Relaxed structures: R-3m RbPrSe2(0001) on Cmcm DyCl3(010)

4 cells of RbPrSe2(0001) on 2 of DyCl3(010), with [1-100] along [100]; the film is strained by −0.4% and −3.3% in the plane and +1.7% along its normal. The learned potential PET-MAD placed the film on the substrate, for up to three pairs of terminations. DFT then relaxed up to 6 Å on each side of the interface, with the rest of the substrate held and the rest of the film rigid, and the same atoms of each slab alone.

The interface (48 Cl, 16 Dy, 12 Pr, 12 Rb and 24 Se atoms), relaxed in r2SCAN+rVV10:
112
Lattice="7.5538 0 0 0 8.4633 0 0 0 61.44" pbc="T T F"
Cl 1.888 2.116 6.948
Cl 5.665 2.116 6.948
Cl 0 4.809 7.681
Cl 3.777 4.809 7.681
Cl 0 7.885 7.68
Cl 3.777 7.885 7.68
Dy 0 2.116 8.793
Dy 3.777 2.116 8.793
Dy 1.887 6.348 9.013
Dy 5.664 6.348 9.013
Cl 1.889 0.564 10.103
Cl 5.666 0.564 10.103
Cl 1.889 3.667 10.104
Cl 5.666 3.667 10.104
Cl 0 6.349 10.859
Cl 3.777 6.349 10.859
Cl 0 2.116 12.867
Cl 3.777 2.116 12.867
Cl 1.889 4.795 13.596
Cl 5.665 4.795 13.596
Cl 1.889 7.9 13.596
Cl 5.665 7.9 13.596
Dy 1.889 2.116 14.723
Dy 5.665 2.116 14.723
Dy 0 6.348 14.884
Dy 3.777 6.348 14.884
Cl 0 0.564 16.011
Cl 3.777 0.564 16.011
Cl 0 3.668 16.011
Cl 3.777 3.668 16.011
Cl 1.889 6.348 16.74
Cl 5.665 6.348 16.74
Cl 1.889 2.116 18.767
Cl 5.665 2.116 18.767
Cl 0 4.795 19.495
Cl 3.777 4.795 19.495
Cl 0 7.9 19.495
Cl 3.777 7.9 19.495
Dy 0 2.116 20.622
Dy 3.777 2.116 20.622
Dy 1.889 6.348 20.783
Dy 5.665 6.348 20.783
Cl 1.889 0.564 21.91
Cl 5.665 0.564 21.91
Cl 1.889 3.668 21.91
Cl 5.665 3.668 21.91
Cl 0 6.348 22.639
Cl 3.777 6.348 22.639
Cl 0.028 2.117 24.609
Cl 3.773 2.117 24.598
Cl 1.907 4.788 25.37
Cl 5.668 4.794 25.37
Cl 1.908 7.908 25.369
Cl 5.666 7.902 25.369
Dy 5.668 2.116 26.419
Dy 1.915 2.116 26.468
Dy 0.023 6.349 26.632
Dy 3.769 6.348 26.678
Cl 0.006 0.573 27.776
Cl 3.803 0.571 27.798
Cl 0.006 3.657 27.779
Cl 3.803 3.662 27.799
Cl 1.872 6.348 28.517
Cl 5.689 6.348 28.516
Rb 6.446 0.015 30.993
Rb 6.439 4.213 30.993
Se 3.968 0.001 33.071
Se 0.187 2.115 33.072
Se 3.967 4.227 33.072
Se 0.183 6.345 33.053
Pr 5.226 2.114 34.735
Pr 1.49 4.232 34.69
Pr 5.229 6.346 34.725
Pr 1.491 8.459 34.688
Se 2.731 2.114 36.379
Se 6.54 4.232 36.381
Se 2.735 6.346 36.379
Se 6.541 8.459 36.38
Rb 0.261 2.114 38.726
Rb 4.038 4.23 38.726
Rb 0.261 6.346 38.726
Rb 4.038 8.461 38.726
Se 1.507 -0.001 41.09
Se 5.284 2.115 41.09
Se 1.507 4.231 41.09
Se 5.284 6.347 41.09
Pr 2.78 2.114 42.754
Pr 6.557 4.23 42.754
Pr 2.78 6.346 42.754
Pr 6.557 8.462 42.754
Se 0.274 2.114 44.416
Se 4.051 4.23 44.416
Se 0.274 6.346 44.416
Se 4.051 8.461 44.416
Rb 5.297 2.114 46.78
Rb 1.52 4.23 46.78
Rb 5.297 6.346 46.78
Rb 1.52 8.461 46.78
Se 6.543 -0.001 49.145
Se 2.766 2.115 49.145
Se 6.543 4.231 49.145
Se 2.766 6.347 49.145
Pr 0.29 2.114 50.81
Pr 4.026 4.229 50.84
Pr 0.29 6.345 50.81
Pr 4.026 8.46 50.84
Se 5.327 2.113 52.507
Se 1.556 4.23 52.482
Se 5.327 6.345 52.507
Se 1.556 8.461 52.482
Rb 6.637 4.224 54.557
Rb 6.637 8.456 54.557

The strained slab of R-3m RbPrSe2(0001) alone (12 Pr, 12 Rb and 24 Se atoms), relaxed in r2SCAN+rVV10:
48
Lattice="7.5538 0 0 0 8.4633 0 0 0 38.4" pbc="T T F"
Rb 6.427 4.228 7.466
Rb 6.435 8.461 7.465
Se 0.193 2.113 9.469
Se 3.974 4.228 9.5
Se 0.193 6.343 9.469
Se 3.976 8.46 9.498
Pr 1.5 4.228 11.12
Pr 1.501 8.46 11.118
Pr 5.233 2.112 11.17
Pr 5.233 6.344 11.169
Se 2.738 2.111 12.799
Se 6.554 4.228 12.802
Se 2.738 6.344 12.799
Se 6.555 8.459 12.801
Rb 0.272 2.11 15.159
Rb 4.049 4.226 15.159
Rb 0.272 6.342 15.159
Rb 4.049 8.458 15.159
Se 5.295 2.112 17.523
Se 1.518 4.228 17.523
Se 5.295 6.343 17.523
Se 1.518 8.459 17.523
Pr 2.79 2.111 19.187
Pr 6.567 4.227 19.187
Pr 2.79 6.343 19.187
Pr 6.567 8.458 19.187
Se 0.285 2.11 20.849
Se 4.062 4.226 20.849
Se 0.285 6.342 20.849
Se 4.062 8.458 20.849
Rb 5.308 2.11 23.213
Rb 1.531 4.226 23.213
Rb 5.308 6.342 23.213
Rb 1.531 8.458 23.213
Se 2.777 2.112 25.577
Se 6.554 4.228 25.577
Se 2.777 6.343 25.577
Se 6.554 8.459 25.577
Pr 0.3 2.11 27.243
Pr 0.3 6.342 27.243
Pr 4.037 4.225 27.273
Pr 4.037 8.457 27.273
Se 5.338 2.11 28.94
Se 1.567 4.226 28.915
Se 5.338 6.341 28.94
Se 1.567 8.458 28.915
Rb 6.648 4.221 30.99
Rb 6.648 8.453 30.99
